Relaxed structures from a DFT study of the aqueous cleavage of the Si-Si bond of Si(OH)3-SiH3 (a cluster model of silicon) by HO2⁻ (keeping its O-O bond); 3 further explicit waters

They can include metastable forms and fragments. Learned potentials proposed many of the starting structures.

The reactants' complex (13 H, 8 O and 2 Si atoms, charge -1, singlet), relaxed in B3LYP-D4 in a continuum of water:
23
pbc="F F F"
O -0.386 0.686 -2.258
Si 0.782 0.239 -1.162
O 0.298 -0.98 -0.243
O 2.05 -0.13 -2.181
Si 1.36 2.117 0.135
O -2.675 -0.14 -0.882
O -2.251 -1.475 -0.524
O 1.745 -3.215 -0.079
O -2.413 1.045 1.509
O -0.369 -0.571 2.28
H -1.295 0.52 -1.918
H -2.643 0.344 -0.005
H 2.891 -0.371 -1.767
H 1.903 3.23 -0.695
H 0.172 2.652 0.859
H 2.391 1.796 1.163
H -1.245 -1.361 -0.427
H 1.205 -2.38 -0.17
H 1.843 -3.543 -0.984
H -1.654 0.514 1.871
H -2.046 1.932 1.37
H -0.035 -0.732 1.347
H 0.374 -0.177 2.761

The products' complex (13 H, 8 O and 2 Si atoms, charge -1, singlet), relaxed in B3LYP-D4 in a continuum of water:
23
pbc="F F F"
O -0.213 1.285 0.579
Si 1.306 0.651 0.649
O 1.977 1.592 1.836
O 1.461 -0.908 0.805
Si -1.455 -1.544 2.85
O 2.083 1.003 -0.828
O 1.92 2.395 -1.229
O -0.021 -2.23 -0.877
O -1.449 -0.041 -1.518
O -0.182 1.991 -2.875
H -0.792 0.874 -0.101
H 2.866 1.341 2.126
H -2.007 -1.213 1.517
H -0.544 -2.709 2.747
H -2.576 -1.894 3.761
H -0.728 -0.381 3.409
H 1.157 2.315 -1.867
H 0.593 -1.753 -0.219
H 0.555 -2.535 -1.593
H -2.397 -0.232 -1.579
H -0.993 -0.916 -1.371
H -0.662 1.227 -2.472
H 0.098 1.682 -3.749

An intermediate (13 H, 8 O and 2 Si atoms, charge -1, singlet), relaxed in B3LYP-D4 in a continuum of water:
23
pbc="F F F"
O 1.67 -1.592 -1.744
Si 1.343 -0.115 -0.989
O 2.431 0.748 -2.049
O -0.091 0.615 -1.552
Si 2.486 0.848 0.857
O 0.409 -0.971 0.351
O -0.41 -2.124 -0.049
O -2.448 -0.646 -1.074
O -3.432 0.538 1.242
O -1.057 -0.07 2.418
H 1.087 -2.291 -1.401
H 2.473 0.39 -2.95
H 0.052 1.205 -2.306
H 2.96 2.235 0.57
H 1.74 0.931 2.146
H 3.718 0.055 1.154
H -1.238 -1.69 -0.392
H -1.691 -0.064 -1.327
H -2.862 -0.198 -0.3
H -2.577 0.396 1.727
H -3.514 1.499 1.154
H -0.473 -0.348 1.661
H -0.574 0.648 2.854

An intermediate (13 H, 8 O and 2 Si atoms, charge -1, singlet), relaxed in B3LYP-D4 in a continuum of water:
23
pbc="F F F"
O -0.468 0.886 0.351
Si 0.891 1.465 -0.346
O 1.626 2.655 0.494
O 0.551 2.075 -1.802
Si 0.231 -0.527 3.216
O 2.055 0.253 -0.399
O 1.617 -0.802 -1.303
O 0.047 -2.329 0.229
O -1.099 0.624 -3.325
O -1.977 -0.854 -1.154
H -0.33 0.346 1.205
H 1.775 2.541 1.444
H -0.048 1.554 -2.41
H 1.167 0.56 3.731
H 1.024 -1.73 3.711
H -0.798 -0.474 4.335
H 1.098 -1.415 -0.699
H 0.027 -1.811 1.071
H -0.774 -2.05 -0.229
H -1.487 0.01 -2.656
H -0.609 0.054 -3.937
H -1.594 -0.163 -0.564
H -2.927 -0.869 -0.962
